Relaxed surfaces of TaO2 (I41/a)

Miller indices refer to the conventional cell with roughly a = 13.7 Å, c = 6.0 Å. A slab's termination, or an adsorbate's site, needn't be the most stable one. Unless it was free, the lattice is the bulk crystal's, which may come from another functional.

A (100) slab (64 O and 32 Ta atoms), relaxed in r2SCAN:
96
Lattice="5.9458 0 0 0 13.7482 0 0 0 28.318" pbc="T T F"
O 2.961 1.72 7.58
O 5.93 1.72 7.588
O 0.016 8.594 7.588
O 2.985 8.594 7.58
Ta 1.474 1.593 8.751
Ta 4.438 1.858 8.771
O 1.464 3.683 8.807
O 4.472 3.857 8.802
O 4.474 6.469 8.822
O 1.465 6.636 8.812
Ta 4.472 8.467 8.751
Ta 1.507 8.732 8.771
O 4.482 10.557 8.807
O 1.474 10.731 8.802
O 1.472 13.343 8.822
O 4.481 13.51 8.812
Ta 2.824 5.16 9.138
Ta 3.122 12.034 9.138
Ta 0.136 5.16 9.285
Ta 5.81 12.034 9.285
O 2.965 1.727 10.231
O 5.928 1.736 10.206
O 0.018 8.61 10.206
O 2.98 8.601 10.231
O 3.014 5.145 10.995
O 2.932 12.019 10.995
O 0.014 5.151 11.133
O 5.932 12.025 11.133
Ta 0.162 1.717 12.223
Ta 5.783 8.591 12.223
O 4.464 0.339 12.321
O 4.465 3.087 12.329
O 1.482 7.214 12.321
O 1.48 9.961 12.329
O 1.44 0.158 12.368
Ta 2.841 1.713 12.352
O 1.453 3.282 12.366
O 4.506 7.032 12.368
Ta 3.105 8.588 12.352
O 4.493 10.156 12.366
Ta 4.34 5.046 12.59
Ta 1.66 5.256 12.585
Ta 1.605 11.92 12.59
Ta 4.286 12.13 12.585
O 0.032 5.158 13.965
O 5.914 12.032 13.965
O 3.017 5.137 14.112
O 2.929 12.011 14.112
O 5.902 1.737 14.206
O 0.044 8.612 14.206
O 2.941 1.716 14.353
O 3.005 8.59 14.353
Ta 1.313 1.618 15.733
Ta 4.578 1.828 15.728
Ta 4.633 8.492 15.733
Ta 1.367 8.703 15.728
O 1.533 6.716 15.95
O 4.413 13.59 15.95
O 1.52 3.592 15.952
O 4.453 3.787 15.989
Ta 0.132 5.161 15.966
O 4.455 6.535 15.997
O 4.426 10.467 15.952
O 1.492 10.662 15.989
Ta 5.813 12.035 15.966
O 1.491 13.409 15.997
Ta 2.811 5.157 16.095
Ta 3.135 12.031 16.095
O 2.959 1.723 17.185
O 2.987 8.597 17.185
O 5.905 1.729 17.323
O 0.041 8.603 17.323
O 0.007 5.147 18.087
O 2.99 5.138 18.112
O 2.955 12.012 18.112
O 5.938 12.021 18.087
Ta 2.837 1.714 19.033
Ta 3.109 8.588 19.033
Ta 0.149 1.714 19.18
Ta 5.797 8.588 19.18
O 1.508 0.239 19.506
O 4.445 0.405 19.496
O 4.447 3.017 19.516
O 1.509 3.191 19.511
Ta 4.48 5.016 19.547
O 4.438 7.113 19.506
O 1.501 7.279 19.496
O 1.499 9.891 19.516
O 4.437 10.065 19.511
Ta 1.465 11.89 19.547
Ta 1.499 5.281 19.567
Ta 4.447 12.155 19.567
O 0.012 5.154 20.738
O 2.989 5.154 20.73
O 2.957 12.028 20.73
O 5.933 12.028 20.738

A (100) slab (64 O and 32 Ta atoms), relaxed in r2SCAN:
96
Lattice="5.9458 0 0 0 13.7482 0 0 0 28.3141" pbc="T T F"
O 5.944 5.15 7.578
O 2.972 5.152 7.59
O 0.001 12.024 7.578
O 2.974 12.026 7.59
O 1.466 0.236 8.81
O 4.468 0.402 8.824
O 4.469 3.013 8.801
O 1.464 3.188 8.806
Ta 4.466 5.012 8.769
Ta 1.476 5.278 8.755
O 4.48 7.11 8.81
O 1.478 7.276 8.824
O 1.477 9.887 8.801
O 4.482 10.062 8.806
Ta 1.48 11.887 8.769
Ta 4.47 12.152 8.755
Ta 2.82 1.711 9.137
Ta 3.126 8.585 9.137
Ta 0.133 1.711 9.284
Ta 5.813 8.585 9.284
O 2.976 5.132 10.211
O 5.934 5.144 10.228
O 0.012 12.018 10.228
O 2.97 12.006 10.211
O 3.005 1.73 10.996
O 2.94 8.604 10.996
O 0.008 1.721 11.132
O 5.937 8.595 11.132
Ta 2.795 5.161 12.229
Ta 3.15 12.035 12.229
O 4.459 3.785 12.329
Ta 0.123 5.158 12.341
O 4.45 6.537 12.322
O 1.487 10.659 12.329
Ta 5.823 12.032 12.341
O 1.496 13.411 12.322
O 1.429 3.594 12.377
O 1.432 6.717 12.371
O 4.517 10.468 12.377
O 4.514 13.591 12.371
Ta 1.643 1.618 12.585
Ta 4.338 1.832 12.589
Ta 4.302 8.492 12.585
Ta 1.607 8.706 12.589
O 0.019 1.714 13.954
O 5.926 8.588 13.954
O 3.01 1.738 14.113
O 2.936 8.612 14.113
O 3.01 5.136 14.201
O 2.936 12.01 14.201
O 0.019 5.16 14.36
O 5.926 12.034 14.36
Ta 4.338 5.042 15.725
Ta 1.643 5.257 15.729
Ta 1.607 11.916 15.725
Ta 4.302 12.131 15.729
O 1.432 0.157 15.943
O 1.429 3.28 15.937
O 4.514 7.031 15.943
O 4.517 10.154 15.937
O 4.45 0.337 15.992
Ta 0.123 1.716 15.973
O 4.459 3.089 15.985
O 1.496 7.212 15.992
Ta 5.823 8.59 15.973
O 1.487 9.963 15.985
Ta 2.795 1.714 16.085
Ta 3.15 8.588 16.085
O 0.008 5.153 17.182
O 5.937 12.028 17.182
O 3.005 5.144 17.318
O 2.94 12.018 17.318
O 2.976 1.742 18.103
O 5.934 1.73 18.086
O 0.012 8.604 18.086
O 2.97 8.616 18.103
Ta 0.133 5.163 19.03
Ta 5.813 12.037 19.03
Ta 2.82 5.163 19.177
Ta 3.126 12.037 19.177
Ta 4.466 1.862 19.545
O 1.464 3.686 19.508
O 4.469 3.861 19.514
O 4.468 6.472 19.49
O 1.466 6.639 19.504
Ta 1.48 8.736 19.545
O 4.482 10.56 19.508
O 1.477 10.735 19.514
O 1.478 13.347 19.49
O 4.48 13.513 19.504
Ta 1.476 1.596 19.56
Ta 4.47 8.47 19.56
O 2.972 1.722 20.724
O 5.944 1.724 20.736
O 0.001 8.598 20.736
O 2.974 8.596 20.724

A (101) slab (64 O and 32 Ta atoms), relaxed in r2SCAN:
96
Lattice="10.1658 0 0 0.8694 10.1286 0 0 0 26.1351" pbc="T T F"
O 7.494 4.366 7.228
O 2.81 9.539 7.748
O 10.126 9.669 7.922
O 2.502 6.641 8.183
O 4.724 4.518 8.317
Ta 6.384 3.355 8.448
O 7.397 1.715 8.472
Ta 8.587 5.411 8.457
Ta 1.271 8.283 8.475
Ta 3.153 0.569 8.605
O 4.71 1.937 8.847
O 9.949 6.804 8.763
O 1.881 3.955 9.114
O 7.508 9.051 9.099
Ta 3.205 5.265 9.213
Ta 8.086 0.047 9.337
O 7.167 6.347 9.365
O 9.376 3.998 9.529
O 4.77 9.165 9.522
O 1.651 1.34 9.569
Ta 6.034 7.8 9.851
Ta 0.487 2.722 10.089
O 4.464 6.451 10.302
O 1.962 8.778 10.282
O 6.291 3.437 10.4
O 9.192 1.318 10.554
Ta 10.536 7.515 10.747
Ta 4.777 2.118 10.845
Ta 7.794 4.775 10.812
O 1.885 5.899 11.009
Ta 3.351 10.025 10.958
O 6.26 0.825 11.122
O 3.651 3.784 11.095
O 9.196 8.971 11.154
O 9.167 6.076 11.634
O 6.583 8.309 11.68
O 1.055 3.289 11.898
O 3.613 1.112 12.082
Ta 5.173 6.933 12.152
O 6.411 5.399 12.289
O 0.955 0.412 12.445
O 8.299 3.359 12.38
Ta 2.452 4.705 12.384
O 3.75 8.49 12.366
Ta 7.882 9.741 12.418
Ta 9.817 1.913 12.471
O 0.983 7.835 12.786
O 5.511 2.747 12.894
O 3.785 5.786 13.241
O 8.313 0.698 13.349
Ta 9.645 6.62 13.664
O 8.342 8.121 13.69
Ta 2.284 8.92 13.717
O 5.547 0.042 13.77
O 2.886 3.134 13.846
Ta 6.844 3.827 13.752
O 0.998 5.173 13.755
Ta 4.123 1.599 13.983
O 5.683 7.421 14.053
O 8.241 5.243 14.237
O 2.714 0.224 14.455
O 10.296 2.457 14.501
O 5.646 4.749 15.04
O 3.037 7.708 15.013
O 0.97 9.69 14.981
O 7.412 2.634 15.127
Ta 6.815 8.636 15.177
Ta 1.503 3.758 15.323
Ta 4.519 6.415 15.29
Ta 8.926 1.018 15.389
O 10.27 7.214 15.582
O 3.005 5.096 15.735
O 4.832 2.081 15.833
O 8.204 9.884 15.853
Ta 8.809 5.811 16.046
Ta 3.263 0.733 16.284
O 10.086 4.535 16.607
O 7.645 7.193 16.567
O 5.396 9.496 16.614
O 2.13 2.186 16.77
Ta 1.211 8.485 16.798
Ta 6.091 3.268 16.922
O 7.415 4.577 17.021
O 2.657 9.61 17.037
O 4.587 6.596 17.288
O 9.513 1.729 17.372
Ta 6.144 7.963 17.53
Ta 8.026 0.25 17.661
Ta 0.709 3.122 17.678
Ta 2.913 5.178 17.687
O 1.899 6.817 17.663
O 4.573 4.014 17.818
O 6.794 1.892 17.952
O 10.206 8.992 18.213
O 7.355 9.123 18.387
O 1.802 4.167 18.907

A (110) slab (64 O and 32 Ta atoms), relaxed in r2SCAN with the first 56 atoms held:
96
Lattice="5.9458 0 0 2.9729 9.7214 0 0 0 34.1157" pbc="T T F"
O 2.954 6.326 11.933
O 2.98 1.453 11.954
O 5.902 1.332 12.077
O 6.005 6.202 12.084
O 4.416 3.762 12.311
O 4.4 8.616 12.32
O 1.493 3.885 12.432
O 7.451 8.767 12.443
Ta 2.816 0.083 13.329
Ta 3.125 4.95 13.308
Ta 5.789 4.778 13.488
Ta 3.125 9.632 13.51
O 4.466 0.975 14.386
O 7.451 5.815 14.374
O 1.443 1.099 14.507
O 4.4 5.966 14.498
O 2.929 3.528 14.74
O 6.005 8.38 14.734
O 5.953 3.407 14.864
O 2.954 8.256 14.885
Ta 7.28 7.19 15.75
Ta 4.303 2.351 15.756
Ta 1.638 2.531 15.928
Ta 4.616 7.37 15.922
O 5.964 1.465 16.793
O 2.966 6.314 16.815
O 2.913 1.341 16.944
O 5.989 6.193 16.938
O 4.519 3.755 17.181
O 7.476 8.623 17.171
O 1.468 3.907 17.304
O 4.452 8.746 17.292
Ta 5.794 0.089 18.168
Ta 3.13 4.944 18.19
Ta 6.102 9.638 18.349
Ta 5.794 4.772 18.37
O 1.468 0.954 19.235
O 7.425 5.836 19.247
O 4.519 1.105 19.358
O 4.503 5.96 19.367
O 2.913 3.519 19.595
O 3.016 8.389 19.601
O 5.964 3.396 19.746
O 5.939 8.268 19.724
Ta 1.638 2.329 20.611
Ta 7.589 7.212 20.617
Ta 4.303 2.51 20.783
Ta 4.308 7.392 20.789
O 5.953 1.453 21.675
O 5.927 6.326 21.654
O 2.929 1.332 21.799
O 3.033 6.202 21.805
O 1.443 3.762 22.032
O 7.372 8.616 22.041
O 4.466 3.885 22.153
O 4.478 8.767 22.165
O 1.413 4.586 7.525
O 4.342 9.545 7.454
O 4.531 4.445 7.617
O 7.528 9.332 7.551
Ta 2.958 0.044 8.442
Ta 2.954 4.803 8.593
Ta 5.96 5.238 8.835
Ta 5.959 0.3 8.882
O 4.282 1.367 9.208
O 4.253 6.225 9.237
O 1.723 1.249 9.479
O 7.677 6.145 9.456
O 5.934 8.477 9.802
O 2.943 3.554 9.977
O 5.933 3.771 9.966
O 2.965 8.569 10.013
Ta 4.634 2.396 10.908
Ta 4.64 7.26 10.92
Ta 1.302 2.492 11.035
Ta 7.256 7.379 11.023
Ta 5.767 0.067 23.083
Ta 6.12 4.938 23.07
Ta 2.79 4.829 23.184
Ta 6.125 9.693 23.211
O 1.473 1.274 24.1
O 4.457 5.984 24.126
O 7.43 6.204 24.138
O 4.475 1.185 24.313
O 5.701 3.695 24.635
O 3.234 8.551 24.632
O 3.134 3.8 24.882
O 5.75 8.656 24.902
Ta 1.458 2.733 25.225
Ta 7.459 7.665 25.278
Ta 4.457 7.222 25.519
Ta 4.466 2.485 25.662
O 6.033 6.84 26.484
O 2.869 2.066 26.559
O 2.912 7.031 26.59
O 6.051 2.251 26.653

A (001) slab (128 O and 64 Ta atoms), relaxed in r2SCAN:
192
Lattice="13.7482 0 0 0 13.7482 0 0 0 28.3649" pbc="T T F"
O 10.304 1.626 7.276
O 3.444 5.248 7.276
O 1.514 7.594 7.571
O 12.235 13.028 7.571
O 0.158 1.809 7.77
O 13.59 5.065 7.77
Ta 12.126 1.166 7.909
Ta 1.622 5.708 7.909
Ta 9.356 1.62 8.903
Ta 4.393 5.254 8.903
O 12.111 9.995 8.939
O 1.638 10.627 8.939
O 11.912 3.111 9.135
O 5.071 3.284 9.06
O 8.677 3.591 9.06
O 1.836 3.763 9.135
O 5.038 6.959 9.131
O 11.956 6.999 9.063
Ta 1.663 8.692 9.131
Ta 12.085 11.93 9.131
O 1.792 13.623 9.063
O 8.71 13.663 9.131
Ta 1.513 1.861 9.237
Ta 12.235 5.013 9.237
O 3.324 8.902 10.119
O 10.424 11.72 10.119
Ta 11.871 8.511 10.15
Ta 1.877 12.111 10.15
Ta 11.852 1.446 10.479
O 3.256 1.694 10.464
Ta 5.241 2.078 10.471
Ta 8.507 4.797 10.471
O 10.492 5.18 10.464
Ta 1.896 5.428 10.479
O 10.072 8.541 10.547
O 0.212 8.647 10.462
O 7.093 8.603 10.469
O 6.655 12.02 10.469
O 13.536 11.975 10.462
O 3.676 12.081 10.547
O 0.131 1.746 10.62
O 7.123 1.808 10.62
O 6.625 5.066 10.62
O 13.617 5.128 10.62
Ta 5.233 8.487 10.583
Ta 8.516 12.135 10.583
O 9.943 1.901 10.759
O 3.805 4.973 10.759
O 5.176 0.371 11.78
O 8.572 6.503 11.78
Ta 1.83 8.464 11.757
O 5.151 10.157 11.791
O 8.597 10.466 11.791
Ta 11.919 12.158 11.757
Ta 1.718 1.83 11.916
Ta 12.03 5.044 11.916
O 5.105 7.038 11.908
O 12.13 7.275 11.927
Ta 8.556 8.489 11.893
O 12.036 9.99 11.905
O 1.712 10.632 11.905
Ta 5.192 12.133 11.893
O 1.619 13.347 11.927
O 8.644 13.584 11.908
O 5.182 3.133 12.042
O 8.567 3.741 12.042
O 12.031 3.183 12.13
O 1.717 3.691 12.13
O 11.999 0.305 12.176
Ta 8.507 1.711 12.197
Ta 5.241 5.163 12.197
O 1.749 6.569 12.176
Ta 4.991 8.68 13.219
Ta 8.757 11.942 13.219
Ta 12.13 8.667 13.296
Ta 1.618 11.955 13.296
O 10.109 1.739 13.395
O 3.639 5.135 13.395
O 6.962 8.559 13.378
O 10.157 8.567 13.373
O 0.41 8.657 13.433
O 13.338 11.966 13.433
O 3.591 12.055 13.373
O 6.786 12.063 13.378
O 3.082 1.58 13.532
Ta 5.004 1.622 13.468
O 0.291 1.662 13.496
O 13.457 5.212 13.496
Ta 8.744 5.252 13.468
O 10.667 5.294 13.532
O 3.035 8.683 13.511
O 10.713 11.94 13.511
O 7.059 1.673 13.588
O 6.69 5.201 13.588
Ta 12.099 1.753 13.756
Ta 1.65 5.121 13.756
Ta 8.558 8.661 14.609
Ta 5.19 11.961 14.609
O 5.11 3.253 14.777
O 8.638 3.622 14.777
O 5.017 7.23 14.833
O 8.731 13.393 14.833
Ta 8.689 1.567 14.897
Ta 5.059 5.307 14.897
O 12.12 7.276 14.854
O 12.094 9.901 14.932
O 5.099 10.02 14.869
O 8.649 10.602 14.869
O 1.654 10.721 14.932
O 1.629 13.346 14.854
O 5.176 0.202 14.97
O 12.004 0.154 14.992
O 11.996 3.349 14.987
O 1.752 3.525 14.987
O 1.744 6.72 14.992
O 8.572 6.672 14.97
Ta 1.631 1.554 15.146
Ta 12.117 5.32 15.146
Ta 1.644 8.693 15.069
Ta 12.104 11.929 15.069
Ta 5.148 1.804 16.168
Ta 8.6 5.07 16.168
O 7.129 8.594 16.235
O 10.006 8.562 16.189
O 6.62 12.028 16.235
O 3.742 12.06 16.189
O 7.178 1.745 16.323
O 6.57 5.13 16.323
Ta 5.267 8.593 16.449
O 3.036 8.693 16.437
O 10.713 11.93 16.437
Ta 8.481 12.029 16.449
O 3.273 1.668 16.457
Ta 11.926 1.755 16.472
Ta 1.822 5.119 16.472
O 10.475 5.207 16.457
O 0.321 8.599 16.46
O 13.427 12.023 16.46
O 0.155 1.714 16.574
O 9.94 1.739 16.585
O 3.808 5.135 16.585
O 13.594 5.16 16.574
Ta 11.901 8.482 16.608
Ta 1.847 12.141 16.608
O 5.338 0.368 17.606
O 8.41 6.506 17.606
O 5.245 3.188 17.744
O 8.503 3.686 17.744
O 5.183 10.18 17.745
O 8.565 10.442 17.745
O 11.978 0.239 17.818
Ta 1.824 1.795 17.782
Ta 11.924 5.079 17.782
O 1.77 6.635 17.818
Ta 8.234 1.804 17.894
O 12.04 3.218 17.896
O 1.708 3.656 17.896
Ta 5.515 5.07 17.894
O 5.131 7.055 17.901
Ta 8.865 8.415 17.886
O 12.084 10.099 17.902
O 1.664 10.523 17.902
Ta 4.883 12.207 17.886
O 8.617 13.567 17.901
O 12.339 6.987 18.246
Ta 1.8 8.434 18.215
Ta 11.948 12.188 18.215
O 1.409 13.636 18.246
Ta 5.298 8.798 19.128
Ta 8.45 11.824 19.128
O 3.352 1.601 19.234
O 10.396 5.273 19.234
O 7.2 8.475 19.23
Ta 12.129 8.648 19.234
Ta 1.619 11.975 19.234
O 6.548 12.147 19.23
O 7.028 1.634 19.305
O 6.721 5.24 19.305
O 3.312 8.519 19.302
O 10.436 12.104 19.302
O 0.316 8.674 19.426
O 13.432 11.949 19.426
Ta 5.058 0.956 19.462
Ta 8.691 5.919 19.462
Ta 9.145 8.689 20.456
Ta 4.604 11.934 20.456
O 5.246 10.153 20.595
O 8.502 10.469 20.595
O 11.031 8.797 20.794
O 2.717 11.825 20.794
O 5.063 0.007 21.089
O 8.685 6.867 21.089
